Sr2ScO3H (I4mm)

This crystal was built from Sr2AlO3H (I4mm; itself a constructed crystal) by replacing Al by Sc.

Method
Our DFT code relaxed the cell in r2SCAN, with our DFT code's soft PAW datasets, plane waves to 500 eV, Gaussian smearing of 0.02 eV. That geometry also served for the hybrid HSE06 (our DFT code) and RPA@r2SCAN (VASP). A copy was also relaxed with PBEsol (our DFT code).

Computing times, on virtual CPUs of a shared AMD EPYC server
Method | k-points | One run
r2SCAN (our DFT code) | 7×7×7 | 42 s on 1 CPU
PBEsol (our DFT code) | 7×7×7 | 27 s on 1 CPU
r2SCAN+D3(BJ) (our DFT code) | 7×7×7 | 75 s on 1 CPU
TASK (VASP) | 7×7×7 | not given
DD-r2SCANH (VASP) | 4×4×4 | not given
HSE06 (our DFT code) | 4×4×4 | 52 s on 1 CPU
RPA@r2SCAN (VASP) | n/a | not given
HSE06+BSE (VASP) | 6×6×6 | not given
One run is the wall time to compute the 7-atom cell from scratch, at fixed geometry with those k-points, plus any analysis of its bands, orbitals and charges, which differs between methods. One run of DD-r2SCANH (VASP) leaves out the run for its permittivity. The time of a method with +BSE in its name includes its semilocal bands and screening, but not the run whose gap it borrows. The RPA's time for a cell covers about twenty starts of its program, on the primitive cell and several k-meshes, which count as one run.

The RPA's numerical error is about 5 meV per atom in a crystal with a clear gap and 15 in one without, or at times three times that, so it doesn't resolve smaller differences.

Structure
The crystal is tetragonal, I4mm (No. 107), with a = 4.065 Å, c = 12.702 Å. Its sites are H 2a (0, 0, 0.1911); O 2a (0, 0, 0.5335), 4b (0, 1/2, 0.3548); Sc 2a (0, 0, 0.3747); Sr 2a (0, 0, 0.9987), 2a (0, 0, 0.7272). Sc has 1 H at 2.33 and 5 O at 2.02 to 2.05 Å.

Stability
At 0 K, r2SCAN finds no imaginary vibration at the zone centre, though the machine-learned potential MACE-MPA-0 finds it unstable, with imaginary vibration in a supercell of 56 atoms (down to 111i cm⁻¹).

Properties
Property | Method and value
Band gap (eV) | r2SCAN gives 4.70, HSE06 gives 5.53, PBEsol gives 4.17
Formation energy (eV/atom) | r2SCAN gives −2.821, PBEsol gives −2.650, RPA@r2SCAN gives −2.826
Volume per atom (Å³) | r2SCAN gives 14.99, PBEsol gives 14.69
Mean static permittivity | r2SCAN gives 30.0, PBEsol gives 43.7
Bulk modulus (GPa) | PBEsol gives 98
Harmonic-mean electron mass (m_e) | r2SCAN gives 2.208
Harmonic-mean hole mass (m_e) | r2SCAN gives 1.69

In r2SCAN the gap is indirect; the valence edge is mainly O p. Excitons were added by the Bethe-Salpeter equation (HSE06+BSE, in VASP), on PBEsol bands moved rigidly to the gap of HSE06. In tests, such excitons' binding energies lay up to 35% above those of published calculations. The ions are held still. In a polar crystal their screening weakens the real binding, at times severalfold if it is well under 1 eV. The equation's k-mesh and limited bands can put its refractive index 5% off, or 10% near the absorption edge. HSE06's gap is often 1 to 3 eV too narrow in a wide-gap crystal, and about 1 eV in a thin film, which puts the excitons too low by as much, and an index up to 15% too high. In HSE06+BSE, the lowest direct exciton's binding energy is 0.76 eV, the lowest bright exciton's energy is 4.89 eV and the mean refractive index at 589 nm is 2.13. The binding energy counts from the smallest direct gap, and that exciton is bright.